Relaxed structures: amorphous B52H33Si15 at 1.622 g/cm³

A learned potential made each cell by melting and quenching, and DFT then relaxed it at 0 K.

A cell of the glass, at a fixed density (B66H42Si19), relaxed in r2SCAN+rVV10:
127
Lattice="10.9697 0 0 0 10.9697 0 0 0 10.9697" pbc="T T T"
H 6.373 9.037 0.045
Si 7.381 3.217 0.118
B 4.124 3.437 0.085
B 9.201 0.869 0.189
Si 10.057 4.801 0.261
B 7.626 0.13 0.402
Si 1.389 5.131 0.464
H 0.282 8.688 0.522
H 2.842 8.598 0.603
B 2.531 3.457 0.748
B 9.068 10.022 0.672
B 5.579 5.788 0.782
Si 8.349 6.439 0.896
B 3.269 7.518 0.868
H 1.978 2.421 0.966
Si 9.751 2.566 1.198
H 6.943 0.258 1.369
B 5.022 7.366 1.427
H 5.783 8.268 1.555
H 9.209 9.905 1.861
Si 4.398 4.074 1.981
B 2.211 6.455 1.977
B 2.236 4.635 2.242
Si 7.532 2.734 2.365
H 1.243 7.049 2.352
B 5.183 6.006 2.546
B 3.775 7.171 2.545
H 2.784 9.674 2.646
H 10.228 4.698 2.708
H 4.807 0.567 2.754
B 8.076 6.081 2.897
H 1.434 4.103 2.958
B 3.374 5.61 3.109
H 1.816 1.466 3.283
Si 9.448 1.601 3.3
H 10.243 7.424 3.3
H 3.694 7.974 3.391
B 7.776 4.381 3.476
B 9.39 5.084 3.462
B 6.531 5.749 3.73
B 2.972 10.133 3.721
B 4.224 0.369 3.778
B 9.415 6.765 3.849
H 7.293 8.329 3.889
B 2.419 0.905 4.149
Si 4.775 3.366 4.166
B 7.711 7.259 4.205
H 9.866 2.868 4.301
B 9.101 3.901 4.611
H 5.262 9.08 4.574
B 6.46 4.254 4.741
B 1.594 10.287 4.723
B 3.957 1.727 4.793
B 4.405 9.888 4.76
Si 10.589 10.507 4.835
Si 3.51 5.158 5.052
B 9.899 5.54 5.156
H 0.103 5.609 5.321
B 2.878 9.23 5.272
B 4.979 0.454 5.39
B 8.995 7.156 5.446
H 2.805 8.039 5.364
H 6.162 0.523 5.529
B 6.085 5.745 5.613
H 4.899 6.223 5.639
H 7.722 2.172 5.671
B 7.784 3.358 5.741
B 1.385 0.637 5.754
B 2.51 1.922 5.753
H 2.029 3.009 5.836
H 0.16 0.981 5.885
B 7.383 6.956 5.995
B 9.335 4.111 6.24
Si 9.905 8.682 6.4
B 4.039 1.481 6.513
B 6.365 4.187 6.516
H 6.798 8.071 6.542
B 2.052 10.138 6.5
B 3.863 10.457 6.464
H 10.24 3.498 6.717
B 8.847 5.812 6.732
H 1.024 4.752 6.827
B 2.555 0.731 7.1
B 7.053 5.703 7.13
Si 2.405 5.138 7.18
B 7.989 4.265 7.259
H 10.194 0.262 7.448
H 4.494 9.867 7.391
H 7.681 1.193 7.58
Si 4.972 3 7.604
H 9.476 6.234 7.649
Si 1.026 8.925 7.722
Si 6.054 8.943 7.923
H 2.237 0.945 8.228
B 9.147 9.111 8.207
H 8.145 3.834 8.357
B 9.689 10.816 8.44
B 3.199 3.87 8.5
Si 2.374 7.065 8.495
B 8.007 0.681 8.599
H 2.593 2.84 8.623
H 5.834 2.415 8.67
B 7.6 9.894 8.689
Si 4.656 7.419 8.929
Si 6.98 6.472 8.954
H 10.077 2.152 9.123
B 10.624 9.489 9.113
H 10.261 6.976 9.308
B 8.024 8.295 9.322
B 9.441 1.208 9.484
B 9.757 8.036 9.515
B 4.438 4.335 9.556
H 5.656 0.175 9.678
B 6.843 0.07 9.787
H 9.953 4.547 9.761
B 5.419 5.609 9.986
B 7.848 1.431 10.199
B 2.891 4.403 10.264
B 10.454 10.846 10.3
B 2.786 6.294 10.468
H 0.564 0.299 10.592
B 7.395 9.469 10.605
H 4.441 2.302 10.816
B 6.979 5.293 10.794
B 4.462 6.827 10.834
B 10.351 9.06 10.804
B 8.764 8.28 10.948

A cell of the glass, at a fixed density (B66H42Si19), relaxed in r2SCAN+rVV10:
127
Lattice="10.9697 0 0 0 10.9697 0 0 0 10.9697" pbc="T T T"
B 10.301 5.21 0.019
B 10.068 1.708 0.083
Si 6.252 4.788 0.233
B 0.687 2.434 0.352
H 1.743 4.789 0.406
H 8.135 7.337 0.412
H 7.909 4.821 0.514
H 3.622 4.077 0.618
B 10.072 3.453 0.704
Si 4.742 1.129 0.819
Si 6.796 10.637 0.76
H 10.35 6.057 0.852
H 0.702 10.601 0.878
H 5.771 7.634 1.17
H 9.198 9.298 1.181
H 0.866 7.868 1.272
Si 9.05 0.477 1.399
H 7.263 2.435 1.652
B 3.938 4.095 1.772
H 4.288 6.626 1.946
B 0.439 10.257 1.987
B 5.665 4.435 2.064
Si 1.536 2.094 2.195
B 0.447 8.516 2.174
B 9.904 9.356 2.174
Si 4.251 10.259 2.242
B 4.805 2.606 2.262
Si 6.097 8.986 2.412
B 6.559 2.909 2.486
B 4.35 5.606 2.547
Si 10.491 3.16 2.69
H 1.812 5.253 2.664
H 2.797 9.504 2.712
B 3.157 3.047 2.936
H 8.004 5.025 2.865
B 2.868 4.794 2.969
B 0.931 0.439 3.133
B 10.044 10.964 3.119
B 7.024 4.434 3.215
H 9.598 6.975 3.206
B 1.607 9.671 3.226
B 10.137 8.036 3.269
B 5.747 1.934 3.688
B 5.656 5.51 3.78
B 0.867 8.112 3.826
B 9.212 9.421 3.846
H 6.11 6.607 3.909
H 1.395 7.067 3.999
B 7.111 2.929 4.111
Si 5.502 10.965 4.146
B 3.877 5.512 4.213
H 8.136 2.389 4.429
B 4.158 2.496 4.403
B 3.116 3.945 4.473
Si 7.261 9.134 4.493
B 1.649 0.009 4.716
B 0.092 0.775 4.679
H 3.519 6.483 4.801
Si 10.29 2.633 4.936
B 6.533 4.395 4.868
B 10.568 8.814 4.984
B 1.416 9.232 4.995
B 9.777 10.549 4.967
B 5.739 2.863 5.157
H 2.211 3.818 5.246
Si 3.471 0.739 5.289
B 4.729 4.319 5.257
H 2.232 8.698 5.682
H 8.905 10.946 5.688
H 10.255 8.03 5.806
B 0.386 10.43 5.765
Si 7.927 5.15 6.073
H 5.184 6.638 6.169
Si 10.079 4.421 6.284
H 4.53 4.565 6.41
H 4.993 9.515 6.423
B 7.063 8.306 6.484
H 7.364 1.015 6.602
Si 6.271 1.984 6.845
H 0.395 10.539 6.95
B 7.616 6.774 7.13
B 5.79 7.089 7.076
B 5.639 8.89 7.199
H 9.488 8.59 7.3
H 0.636 2.057 7.436
Si 4.273 1.011 7.616
B 8.434 8.209 7.649
H 7.598 10.567 7.79
H 3.387 8.254 7.979
B 7.196 9.466 7.951
Si 7.128 3.78 8.062
H 1.989 4.48 8.109
B 6.651 5.92 8.238
B 10.398 4.244 8.283
H 4.267 5.398 8.371
B 4.485 8.09 8.41
B 0.349 2.578 8.473
H 9.149 1.162 8.574
B 5.031 6.311 8.581
H 4.951 10.722 8.577
B 5.564 9.577 8.714
B 1.113 4.109 8.832
B 8.252 6.74 8.851
B 8.816 3.677 9.119
B 9.704 1.994 9.228
H 0.717 6.486 9.304
B 8.19 8.61 9.302
B 9.378 5.376 9.389
B 0.187 5.434 9.492
H 0.672 0.331 9.616
Si 5.387 3.434 9.566
Si 3.514 2.029 9.696
H 9.165 9.164 9.717
B 0.34 1.457 9.832
B 1.541 2.732 9.844
B 6.142 6.332 9.992
B 4.517 7.166 9.97
B 4.848 8.875 10.064
B 6.637 9.221 10.196
B 7.473 7.542 10.404
B 8.736 2.671 10.517
H 3.519 6.775 10.486
H 4.046 9.557 10.622
H 7.665 2.175 10.732
B 0.938 4.265 10.685
B 8.832 4.369 10.751
B 5.858 7.778 10.914

A cell of the glass, at a fixed density (B66H42Si19), relaxed in r2SCAN+rVV10:
127
Lattice="10.9697 0 0 0 10.9697 0 0 0 10.9697" pbc="T T T"
H 7.037 7.911 0.047
H 2.243 7.4 0.134
H 8.709 10.681 0.171
Si 1.099 6.463 0.36
B 9.994 1.89 0.514
Si 2.483 2.346 0.617
H 7.541 2.326 0.597
B 5.578 5.913 0.594
H 5.681 1.22 0.708
H 0.633 10.698 0.717
B 7.231 5.3 0.774
B 6.882 7.052 0.849
H 3.931 10.274 0.767
H 10.19 4.354 0.929
B 9.159 0.445 0.994
B 10.882 0.523 1.237
H 5.653 3.324 1.176
Si 2.299 4.602 1.278
H 4.564 8.025 1.302
B 8.365 2.027 1.395
B 0.527 2.149 1.351
H 9.274 6.554 1.446
B 10.112 3.366 1.606
B 5.904 4.477 1.579
H 3.545 5.578 1.628
B 8.156 6.345 1.789
B 5.286 7.236 1.826
B 4.71 5.597 2.085
B 8.235 0.492 2.489
B 7.45 4.775 2.506
Si 0.371 7.157 2.546
B 7.063 7.452 2.522
B 9.89 10.941 2.543
B 8.498 3.434 2.63
H 7.406 10.606 2.605
Si 3.464 1.806 2.736
B 0.31 1.133 2.914
B 0.44 2.941 2.884
Si 5.666 2.593 3.024
B 7.703 2.011 3.084
Si 10.175 9.099 3.22
H 5.37 9.327 3.197
B 5.584 4.571 3.287
Si 2.196 3.674 3.386
B 9.995 3.807 3.373
B 5.738 8.209 3.354
B 4.637 6.702 3.521
Si 1.979 0.196 3.62
B 8.005 6.221 3.605
H 3.472 6.915 3.688
Si 1.634 8.785 3.704
B 9.325 0.989 3.903
Si 9.984 5.766 3.982
B 10.577 2.285 4.201
B 8.89 2.685 4.243
B 7.184 7.776 4.191
B 6.951 4.918 4.262
H 2.308 4.452 4.648
B 5.471 5.596 4.793
H 7.271 3.953 4.863
B 5.606 7.333 4.871
Si 8.644 8.814 5.019
H 2.036 0.31 5.115
B 7.112 6.314 5.207
H 4.795 5.046 5.607
Si 0.265 9.202 5.556
Si 9.43 10.854 5.563
H 5.032 7.885 5.747
H 5.168 10.821 5.661
H 1.667 6.192 5.821
H 3.26 1.705 6.044
B 10.008 6.028 5.986
Si 0.247 2.764 6.106
Si 8.777 3.03 6.28
B 8.246 6.27 6.544
B 9.333 7.653 6.498
B 0.817 6.196 6.657
B 4.948 0.068 6.817
B 10.826 4.738 6.909
H 5.959 2.518 6.984
H 2.662 9.768 7.038
B 3.682 1.252 7.061
B 9.078 4.836 7.052
B 0.045 7.878 7.09
Si 9.54 1.208 7.442
H 5.38 8.702 7.529
H 7.331 10.851 7.484
B 5.373 1.713 7.664
B 3.406 10.454 7.68
B 6.248 0.128 7.926
B 8.194 7.405 7.905
Si 0.785 1.581 7.991
B 9.575 8.425 8.027
B 5.057 9.758 7.95
H 3.351 3.457 8.125
B 1.221 7.045 8.142
H 7.185 7.989 8.124
H 9.337 9.591 8.124
B 0.842 5.36 8.235
B 8.31 5.73 8.298
H 2.332 7.438 8.292
B 2.622 0.954 8.376
B 3.782 2.368 8.351
B 9.998 5.068 8.638
H 7.383 5.238 8.854
Si 0.348 3.638 8.976
B 10.936 7.986 8.961
B 9.376 7.052 9.236
B 6.33 1.155 9.254
B 4.119 9.57 9.34
H 7.434 1.54 9.49
B 4.988 2.349 9.535
B 0.143 6.361 9.468
H 3.903 8.436 9.624
B 2.764 10.768 9.566
H 0.31 8.851 9.702
B 5.709 10.439 9.665
H 5.283 3.443 9.901
H 1.737 10.337 9.971
B 3.497 1.427 10.076
H 6.521 9.758 10.204
H 9.918 2.129 10.317
H 8.926 7.235 10.315
B 5.26 1.025 10.581
H 4.956 5.933 10.552
B 4.108 10.688 10.63
H 7.808 4.722 10.888

A cell of the glass, at a fixed density (B69H43Si20), relaxed in r2SCAN+rVV10:
132
Lattice="11.1415 0 0 0 11.1415 0 0 0 11.1415" pbc="T T T"
B 6.211 10.904 0.044
H 5.805 4.106 0.081
B 10.9 4.059 0.222
H 9.071 7.849 0.189
H 0.842 7.906 0.167
H 6.184 2.296 0.258
B 5.488 1.34 0.414
B 8.953 5.422 0.484
B 0.952 5.35 0.578
H 2.127 9.067 0.58
B 0.305 6.987 0.671
B 9.687 6.965 0.69
B 3.024 9.819 0.723
B 9.169 3.7 0.782
B 2.75 0.439 0.982
H 8.611 9.825 0.958
Si 9.574 10.94 1.096
H 1.652 0.88 1.153
B 5.959 9.762 1.322
H 6.836 8.99 1.544
H 11.046 2.026 1.591
B 10.583 3.129 1.646
B 4.345 9.212 1.634
B 6.034 0.365 1.697
B 4.286 1.066 1.823
H 6.994 4.684 1.838
B 8.18 4.666 1.878
H 4.226 8.101 2.043
B 0.692 4.377 2.086
B 0.899 6.189 2.124
B 10.572 7.134 2.172
B 8.962 6.291 2.283
B 3.372 10.609 2.275
H 6.971 0.907 2.39
B 9.042 3.258 2.461
H 4.15 1.95 2.611
B 5.034 10.484 2.626
Si 8.655 1.294 2.674
H 1.875 6.53 2.711
H 8.149 7.05 2.71
H 10.555 8.186 2.839
Si 10.81 9.997 2.899
B 10.534 3.919 3.169
B 10.645 5.708 3.209
B 9.089 4.808 3.385
Si 1.845 10.256 3.544
Si 1.537 3.316 3.636
H 6.102 2.549 3.837
H 5.512 10.222 3.753
H 7.515 9.787 3.984
H 10.95 3.312 4.167
H 10.973 6.095 4.375
B 9.02 0.59 4.476
Si 2.819 8.389 4.641
Si 3.98 10.368 4.649
B 9.931 10.304 4.698
Si 1.327 1.174 4.781
B 8.091 10.347 4.869
H 9.199 2.928 5.141
Si 5.932 1.959 5.206
Si 8.642 4.561 5.294
B 10.61 0.666 5.537
B 4.275 0.931 5.522
H 5.013 5.726 5.475
B 7.588 0.795 5.633
Si 2.002 4.503 5.557
B 9.112 1.803 5.689
H 8.946 8.122 5.953
B 2.828 1.678 6.122
B 10.745 9.837 6.115
Si 0.488 6.25 6.164
H 7.614 6.962 6.227
B 9.013 9.28 6.196
Si 1.176 8.547 6.277
B 7.102 4.624 6.443
H 6.355 9.603 6.383
B 7.421 10.143 6.399
B 5.465 5.403 6.531
B 3.253 3.391 6.571
B 5.959 3.419 6.599
B 1.665 2.852 6.747
B 7.079 6.218 6.985
B 10.063 1.503 7.061
B 8.166 1.813 7.054
B 3.726 0.602 7.163
Si 9.945 5.022 7.241
B 10.898 0.057 7.339
B 4.533 4.059 7.394
H 3.262 10.688 7.509
B 7.669 0.342 7.622
B 7.337 3.186 7.576
Si 11.089 3.052 7.737
H 5.261 7.929 7.678
H 1.616 8.406 7.703
B 10.048 9.715 7.663
B 2.881 2.055 7.807
H 0.816 0.192 7.875
H 3.28 6.136 7.896
B 5.645 6.818 7.866
B 8.315 9.937 7.855
B 4.377 5.661 7.959
B 8.063 5.152 8.087
B 9.399 0.136 8.304
H 6.694 0.367 8.409
B 5.739 3.055 8.4
H 10.505 8.903 8.411
Si 5.147 1.14 8.469
B 7.143 6.635 8.672
H 7.799 9.301 8.704
B 4.625 4.295 9.102
H 7.747 7.559 9.096
B 7.507 3.69 9.156
B 5.569 6.022 9.45
H 3.516 4.021 9.732
B 7.299 5.274 9.705
H 10.544 5.883 9.676
H 2.523 10.81 9.658
Si 2.728 2.442 9.797
Si 0.359 2.685 9.993
Si 9.977 0.812 10.134
B 5.955 4.332 10.072
B 4.9 0.325 10.245
H 4.881 8.84 10.228
Si 8.573 2.62 10.41
H 5.121 6.644 10.361
H 7.259 10.813 10.627
B 3.28 10.925 10.577
H 7.944 5.689 10.796
B 10.58 5.781 10.863
B 4.723 9.733 10.994
B 3.805 1.371 11.107
H 1.978 5.2 11.134

A cell of the glass, at a fixed density (B67H43Si19), relaxed in r2SCAN+rVV10:
129
Lattice="11.0032 0 0 0 11.0032 0 0 0 11.0032" pbc="T T T"
B 4.912 9.997 0.014
Si 3.043 7.125 0.166
Si 0.24 9.109 0.197
B 8.841 3.837 0.272
B 6.601 5.606 0.501
B 3.352 9.197 0.494
B 1.917 10.329 0.532
B 1.42 1.067 0.637
H 0.276 1.234 0.934
H 7.485 1.811 1.08
B 2.64 2.217 1.127
Si 9.141 10.056 1.122
B 7.572 3.089 1.229
B 9.387 5.276 1.19
H 10.515 5.668 1.159
B 5.274 0.037 1.341
B 7.983 6.354 1.337
B 6.165 4.153 1.377
H 8.103 7.532 1.428
H 5.032 3.885 1.485
B 4.244 1.475 1.561
B 4.584 9.502 1.701
H 6.497 0.155 1.839
H 2.34 3.176 1.765
Si 1.78 8.286 1.874
B 8.962 3.769 2.035
B 2.883 9.902 1.999
B 2.51 0.666 2.051
H 5.14 8.59 2.227
H 4.804 2.215 2.297
B 6.705 5.581 2.272
Si 8.004 0.855 2.393
H 9.753 3.022 2.499
B 4.085 10.941 2.603
B 7.324 3.974 2.712
B 8.406 5.332 2.673
H 5.946 6.192 2.935
H 10.481 7.589 2.885
H 1.927 0.907 3.055
H 0.529 10.4 3.319
H 0.064 1.572 3.428
H 0.001 4.442 3.376
H 8.898 5.942 3.643
H 4.362 0.072 3.752
H 6.863 3.499 3.791
B 10.534 8.206 3.895
H 8.357 9.584 4.05
H 6.525 7.946 4.172
B 0.06 9.775 4.218
H 2.526 3.289 4.446
B 0.014 3.887 4.422
B 0.105 2.157 4.463
Si 7.786 2.189 4.483
B 9.383 9.372 4.628
H 5.508 5.066 4.723
H 1.615 7.479 4.794
H 3.638 7.433 4.935
B 1.494 3.177 5.028
B 6.202 7.56 5.25
B 0.747 8.2 5.165
B 9.568 2.797 5.331
Si 8.943 6.05 5.342
B 9.91 7.767 5.366
H 1.487 5.603 5.601
B 5.623 5.874 5.582
B 10.228 10.56 5.626
B 6.391 1.379 5.656
B 10.072 4.533 5.707
B 4.516 7.253 5.718
B 0.871 9.972 5.705
B 10.407 1.24 5.791
B 1.11 1.716 5.784
B 0.841 4.625 5.779
H 6.826 0.3 5.978
H 4.639 3.161 6.041
H 5.132 9.755 6.055
B 7.199 6.409 6.157
B 5.094 2.09 6.278
B 5.397 8.652 6.396
B 9.392 9.114 6.371
Si 2.235 0.293 6.526
H 6.396 2.187 6.747
B 7.017 8.063 6.72
B 1.311 8.836 6.811
B 4.494 5.936 6.938
B 10.719 8.009 6.869
H 8.172 9.003 6.861
B 1.266 3.271 6.969
H 3.574 5.188 7.026
B 9.418 3.677 7.071
B 9.634 1.966 7.15
B 10.926 4.607 7.248
B 6.16 5.403 7.215
B 10.812 9.777 7.187
B 0.369 1.652 7.29
B 4.371 7.622 7.447
H 6.414 4.282 7.497
H 2.301 3.357 7.553
H 8.399 4.046 7.551
Si 4.198 0.975 7.712
H 8.779 1.321 7.683
B 7.096 6.778 7.905
H 4.966 10.708 7.88
B 5.927 8.181 8.048
B 10.74 3.086 8.056
Si 10.747 6.404 8.215
Si 2.683 8.386 8.191
B 5.378 6.487 8.37
Si 0.392 0.125 8.628
H 10.706 3.072 9.233
Si 8.625 6.637 9.247
B 3.464 1.16 9.613
Si 3.311 10.099 9.677
H 6.661 3.583 9.843
Si 1.198 7.359 9.775
H 1.654 3.011 9.927
Si 6.083 8.829 9.939
B 1.853 0.435 10.048
Si 9.653 10.711 10.052
Si 8.329 8.798 10.224
H 5.973 1.136 10.284
B 2.218 2.104 10.433
Si 5.268 6.61 10.395
H 4.473 3.239 10.591
H 9.577 3.153 10.652
B 4.934 0.835 10.809
B 7.12 4.047 10.835
B 8.25 5.444 10.831
B 3.892 2.257 10.904

A cell of the glass, at a fixed density (B67H43Si20), relaxed in r2SCAN+rVV10:
130
Lattice="11.0818 0 0 0 11.0818 0 0 0 11.0818" pbc="T T T"
Si 6.733 6.942 0.205
B 6.488 0.133 0.448
Si 1.927 0.626 0.37
H 5.366 6.42 0.408
B 1.363 4.369 0.457
B 2.327 6.032 0.492
B 8.189 3.376 0.618
B 5.692 1.78 0.733
B 1.019 7.133 0.799
Si 2.318 2.747 1.088
H 8.444 9.47 1.086
H 5.979 4.178 1.169
B 8.006 10.569 1.257
B 9.267 0.821 1.448
B 6.581 3.156 1.359
B 3.199 7.257 1.405
H 10.324 0.257 1.527
B 9.502 2.629 1.514
H 10.599 3.072 1.562
H 6.8 7.75 1.572
H 10.59 9.11 1.599
B 1.256 5.47 1.688
B 5.219 0.508 1.77
B 0.377 8.346 1.833
B 2.007 8.465 1.988
B 6.552 10.506 2.136
Si 3.24 10.717 2.091
B 2.926 5.775 2.249
B 3.781 8.632 2.176
B 8.146 3.372 2.342
B 5.594 2.112 2.439
H 10.105 6.248 2.444
B 0.13 6.664 2.364
H 3.77 4.922 2.498
Si 5.805 8.684 2.537
B 7.937 0.326 2.885
B 8.875 1.889 2.917
H 8.236 4.398 2.927
Si 3.777 2.704 2.951
H 8.457 6.922 3.078
B 2.75 7.321 3.105
B 6.165 0.685 3.294
B 7.174 2.182 3.308
B 1.483 5.997 3.321
B 1.018 7.74 3.388
H 0.702 2.007 3.482
H 6.14 5.369 3.597
H 9.583 1.922 3.874
B 2.633 0.331 3.99
B 7.959 7.04 4.149
H 0.159 10.439 4.07
B 6.412 7.824 4.197
H 1.413 5.352 4.311
B 1.347 1.518 4.357
H 7.091 2.591 4.427
H 0.678 8.212 4.421
B 6.535 6.006 4.53
Si 8.473 10.421 4.513
B 3.028 1.945 4.575
Si 3.497 8.404 4.602
B 1.052 10.941 4.708
B 7.91 8.592 4.893
H 9.077 4.979 5.083
Si 5.746 0.028 5.152
B 2.598 10.113 5.176
B 8.227 5.783 5.315
B 6.309 9.124 5.345
H 1.434 3.727 5.543
B 5.131 7.756 5.515
B 3.802 0.439 5.619
B 1.836 2.615 5.632
H 4.307 5.276 5.687
B 8.739 7.383 5.78
B 5.272 5.931 5.942
H 6.766 3.927 6.009
B 6.799 5.118 6.036
H 9.899 7.564 5.977
B 0.781 1.103 6.114
B 3.476 2.202 6.225
H 10.713 1.349 6.315
B 1.227 10.335 6.327
Si 7.843 0.594 6.351
H 4.336 3.005 6.424
B 7.592 8.6 6.628
H 0.47 9.46 6.622
B 5.839 8.683 6.922
B 2.894 10.365 6.892
B 7.908 6.25 7.007
B 2.039 2.026 7.243
B 5.069 7.145 7.188
H 8.196 9.493 7.201
B 3.384 0.883 7.362
B 6.241 5.878 7.497
H 3.342 9.446 7.492
H 5.403 9.605 7.527
B 1.716 0.364 7.607
Si 8.552 2.287 7.605
H 8.742 5.855 7.766
H 4.05 7.185 7.808
B 6.742 7.501 7.8
H 0.434 6.07 8.042
H 1.771 2.816 8.095
Si 4.799 0.942 8.755
Si 6.642 2.428 8.966
Si 6.213 4.7 9.109
B 0.541 5.959 9.223
H 2.786 4.69 9.317
Si 0.733 0.269 9.385
Si 10.093 1.931 9.396
H 0.091 3.355 9.449
Si 7.055 8.413 9.539
H 9.143 5.535 9.604
H 2.295 7.842 9.736
H 8.466 8.835 9.693
H 11.056 10.103 9.68
H 5.01 4.868 9.98
B 1.926 5.171 9.984
Si 5.6 10.185 10.044
H 8.592 10.949 10.038
B 0.289 4.451 10.125
B 1.595 6.978 10.161
H 10.414 8.181 10.166
B 10.241 5.629 10.366
B 10.94 7.151 10.43
H 4.351 9.507 10.527
Si 4.035 1.886 10.726
Si 8.055 5.124 10.745
B 7.19 2.014 10.877
B 8.231 0.479 11.004
B 8.97 2.004 11.048
